Relaxed structures: Pm-3m TbMg(110) on C2/m Lu2Si2O7(110)

5 cells of TbMg(110) on 4 of Lu2Si2O7(110), with [1-1-2] along [001]; the film is strained by +1.6% and −0.4% in the plane and +0.0% along its normal. The learned potential PET-MAD placed the film on the substrate, for up to three pairs of terminations. DFT then relaxed up to 6 Å on each side of the interface, with the rest of the substrate held and the rest of the film rigid, and the same atoms of each slab alone.

The interface (32 Lu, 25 Mg, 112 O, 32 Si and 25 Tb atoms), relaxed in r2SCAN+rVV10:
226
Lattice="-9.3987 0 0 -3.2907 -10.9192 0 0 0 48" pbc="T T F"
O -8.382 -8.24 7.443
O -3.683 -8.24 7.443
O -9.086 -2.78 7.443
O -4.387 -2.78 7.443
O -9.932 -10.554 7.698
O -5.233 -10.554 7.698
O -10.637 -5.094 7.698
O -5.937 -5.094 7.698
Lu -6.888 -6.922 8.099
Lu -2.188 -6.922 8.099
Lu -7.592 -1.463 8.099
Lu -2.893 -1.463 8.099
Si -9.225 -9.268 8.357
Si -4.526 -9.268 8.357
Si -9.929 -3.809 8.357
Si -5.23 -3.809 8.357
O -10.343 -8.287 9.118
O -5.644 -8.287 9.118
O -6.348 -2.828 9.118
O -1.648 -2.828 9.118
O -8.268 -9.795 9.607
O -3.568 -9.795 9.607
O -8.972 -4.335 9.607
O -4.272 -4.335 9.607
O -7.577 -6.572 10.049
O -2.878 -6.572 10.049
O -8.282 -1.112 10.049
O -3.582 -1.112 10.049
Si -12.449 -10.835 10.741
Si -7.75 -10.835 10.741
Si -8.454 -5.375 10.741
Si -3.755 -5.375 10.741
Lu -10.831 -7.928 11.208
Lu -6.132 -7.928 11.208
Lu -6.837 -2.468 11.208
Lu -2.137 -2.468 11.208
O -9.697 -6.052 11.534
O -4.997 -6.052 11.534
O -5.702 -0.593 11.534
O -1.002 -0.593 11.534
O -11.541 -9.92 11.737
O -6.842 -9.92 11.737
O -7.546 -4.461 11.737
O -2.847 -4.461 11.737
O -9.408 -8.656 12.818
O -4.709 -8.656 12.818
O -7.274 -6.996 12.837
O -2.574 -6.996 12.837
O -10.113 -3.196 12.818
O -5.413 -3.196 12.818
O -7.978 -1.536 12.837
O -3.279 -1.536 12.837
Lu -10.103 -10.664 13.255
Lu -5.404 -10.664 13.255
Lu -10.807 -5.204 13.255
Lu -6.108 -5.204 13.255
Si -8.481 -7.646 13.703
Si -3.782 -7.646 13.703
Si -9.185 -2.186 13.703
Si -4.486 -2.186 13.703
O -9.408 -6.513 14.425
O -4.709 -6.513 14.425
O -5.413 -1.054 14.425
O -0.714 -1.054 14.425
O -7.753 -8.517 14.865
O -3.054 -8.517 14.865
O -8.458 -3.057 14.865
O -3.758 -3.057 14.865
O -10.798 -10.521 15.305
O -6.098 -10.521 15.305
O -6.803 -5.061 15.305
O -2.103 -5.061 15.305
Si -11.725 -9.388 16.027
Si -7.026 -9.388 16.027
Si -7.73 -3.929 16.027
Si -3.031 -3.929 16.027
Lu -10.103 -6.37 16.476
Lu -5.404 -6.37 16.476
Lu -6.108 -0.91 16.476
Lu -1.409 -0.91 16.476
O -8.233 -10.038 16.893
O -3.534 -10.038 16.893
O -10.798 -8.378 16.912
O -6.098 -8.378 16.912
O -8.938 -4.578 16.893
O -4.238 -4.578 16.893
O -6.803 -2.919 16.912
O -2.103 -2.919 16.912
O -8.704 -7.127 18.06
O -4.005 -7.127 18.06
O -6.569 -5.467 18.079
O -1.87 -5.467 18.079
O -9.408 -1.667 18.06
O -4.709 -1.667 18.06
O -7.274 -0.008 18.079
O -2.574 -0.008 18.079
Lu -9.399 -9.135 18.496
Lu -4.699 -9.135 18.496
Lu -10.103 -3.676 18.496
Lu -5.404 -3.676 18.496
Si -7.777 -6.117 18.945
Si -3.078 -6.117 18.945
Si -8.481 -0.657 18.945
Si -3.782 -0.657 18.945
O -8 -10.444 19.666
O -3.3 -10.444 19.666
O -8.704 -4.984 19.666
O -4.005 -4.984 19.666
O -7.049 -6.988 20.107
O -2.35 -6.988 20.107
O -7.753 -1.529 20.107
O -3.054 -1.529 20.107
O -10.093 -8.992 20.546
O -5.394 -8.992 20.546
O -6.098 -3.532 20.546
O -1.399 -3.532 20.546
Si -11.021 -7.86 21.268
Si -6.321 -7.86 21.268
Si -7.026 -2.4 21.268
Si -2.326 -2.4 21.268
Lu -8.694 -10.301 21.717
Lu -3.995 -10.301 21.717
Lu -9.399 -4.841 21.717
Lu -4.699 -4.841 21.717
O -7.529 -8.509 22.134
O -2.829 -8.509 22.134
O -8.233 -3.05 22.134
O -3.534 -3.05 22.134
O -10.093 -6.85 22.153
O -5.394 -6.85 22.153
O -6.098 -1.39 22.153
O -1.399 -1.39 22.153
O -3.314 -5.584 23.116
O -3.993 -0.116 23.203
O -7.965 -5.576 23.266
O -5.825 -3.915 23.342
O -8.677 -0.138 23.299
O -9.828 -9.444 23.428
O -5.114 -9.396 23.38
O -10.519 -4.04 23.442
Lu -8.686 -7.585 23.701
Lu -9.366 -2.15 23.68
Lu -3.911 -7.577 23.79
Lu -4.655 -2.135 23.758
Si -6.389 -10.046 24.142
Si -2.421 -4.706 24.155
Si -7.038 -4.59 24.183
Si -11.049 -10.116 24.276
O -7.279 -8.899 24.887
O -3.273 -3.556 24.942
O -7.926 -3.42 24.888
O -11.976 -8.969 24.985
O -2.058 -6 25.12
O -6.323 -5.507 25.318
O -2.542 -0.174 25.261
O -7.127 -0.148 25.455
O -9.894 -1.783 25.686
O -9.24 -7.23 25.759
O -4.628 -7.408 25.889
O -5.131 -1.812 25.877
Si -10.431 -6.278 26.375
Si -1.577 -0.796 26.381
Si -5.573 -6.241 26.564
Si -6.207 -0.821 26.648
Lu -8.77 -3.166 26.848
Lu -7.977 -8.51 26.884
O -9.948 -4.85 26.88
Lu -3.315 -8.695 27.025
Lu -3.887 -3.155 27.01
O -4.118 -10.626 27.294
O -8.701 -10.528 27.423
O -4.643 -5.17 27.377
O -2.409 -1.705 27.425
O -11.203 -7.197 27.477
O -6.732 -6.895 27.483
O -7.151 -1.82 27.541
Tb -1.402 -0.887 29.373
Mg -7.458 -6.659 29.514
Tb -8.017 -10.155 29.714
Tb -10.708 -7.442 29.678
Tb -4.324 -5.403 29.677
Tb -7.189 -2.795 29.714
Mg -10.363 -4.059 29.82
Mg -11.159 -10.586 30.078
Mg -4.506 -8.643 30.073
Mg -4.17 -2.336 30.185
Mg -9.102 -2.071 32.299
Mg -2.753 -0.016 32.345
Tb -8.989 -5.402 32.431
Mg -5.824 -4.28 32.423
Mg -9.238 -8.689 32.461
Mg -2.884 -6.573 32.47
Tb -6.082 -7.601 32.576
Tb -2.669 -3.338 32.622
Tb -5.937 -1.022 32.563
Tb -2.96 -9.787 32.709
Mg -10.746 -10.872 35.176
Tb -7.597 -9.78 35.176
Mg -4.448 -8.689 35.176
Tb -10.698 -7.597 35.176
Mg -7.55 -6.505 35.176
Tb -4.401 -5.413 35.176
Mg -10.651 -4.321 35.176
Tb -7.502 -3.229 35.176
Mg -4.354 -2.137 35.176
Tb -1.205 -1.045 35.176
Mg -6.045 -10.87 37.804
Mg -9.147 -8.686 37.804
Mg -2.849 -6.502 37.804
Mg -5.951 -4.318 37.804
Mg -9.052 -2.134 37.804
Tb -12.299 -9.78 37.9
Tb -6.002 -7.596 37.9
Tb -9.103 -5.412 37.9
Tb -2.806 -3.228 37.9
Tb -5.907 -1.044 37.9
Tb -7.602 -9.781 40.399
Tb -10.703 -7.597 40.399
Tb -4.406 -5.413 40.399
Tb -7.507 -3.229 40.399
Tb -1.21 -1.046 40.399
Mg -10.75 -10.871 40.575
Mg -4.452 -8.687 40.575
Mg -7.554 -6.503 40.575
Mg -10.655 -4.319 40.575
Mg -4.357 -2.135 40.575

The strained slab of Pm-3m TbMg(110) alone (25 Mg and 25 Tb atoms), relaxed in r2SCAN+rVV10:
50
Lattice="-9.3987 0 0 -3.2907 -10.9192 0 0 0 24" pbc="T T F"
Mg -10.789 -10.865 6.574
Mg -4.491 -8.682 6.574
Mg -7.593 -6.498 6.574
Mg -10.694 -4.314 6.574
Mg -4.397 -2.13 6.574
Tb -7.64 -9.774 6.86
Tb -10.741 -7.59 6.86
Tb -4.444 -5.406 6.86
Tb -7.545 -3.222 6.86
Tb -1.248 -1.038 6.86
Tb -12.339 -9.772 9.255
Tb -6.042 -7.589 9.255
Tb -9.143 -5.405 9.255
Tb -2.845 -3.221 9.255
Tb -5.947 -1.037 9.255
Mg -6.088 -10.865 9.41
Mg -9.19 -8.681 9.41
Mg -2.892 -6.497 9.41
Mg -5.994 -4.313 9.41
Mg -9.095 -2.129 9.41
Mg -10.787 -10.865 12.002
Tb -7.639 -9.773 12.002
Mg -4.49 -8.682 12.002
Tb -10.74 -7.59 12.002
Mg -7.591 -6.498 12.002
Tb -4.443 -5.406 12.002
Mg -10.693 -4.314 12.002
Tb -7.544 -3.222 12.002
Mg -4.395 -2.13 12.002
Tb -1.247 -1.038 12.002
Mg -6.087 -10.862 14.63
Mg -9.188 -8.679 14.63
Mg -2.891 -6.495 14.63
Mg -5.992 -4.311 14.63
Mg -9.094 -2.127 14.63
Tb -12.341 -9.773 14.726
Tb -6.043 -7.589 14.726
Tb -9.145 -5.405 14.726
Tb -2.848 -3.221 14.726
Tb -5.949 -1.037 14.726
Tb -7.643 -9.774 17.226
Tb -10.745 -7.59 17.226
Tb -4.447 -5.406 17.226
Tb -7.549 -3.222 17.226
Tb -1.252 -1.038 17.226
Mg -10.791 -10.864 17.401
Mg -4.494 -8.68 17.401
Mg -7.595 -6.496 17.401
Mg -10.696 -4.312 17.401
Mg -4.399 -2.128 17.401
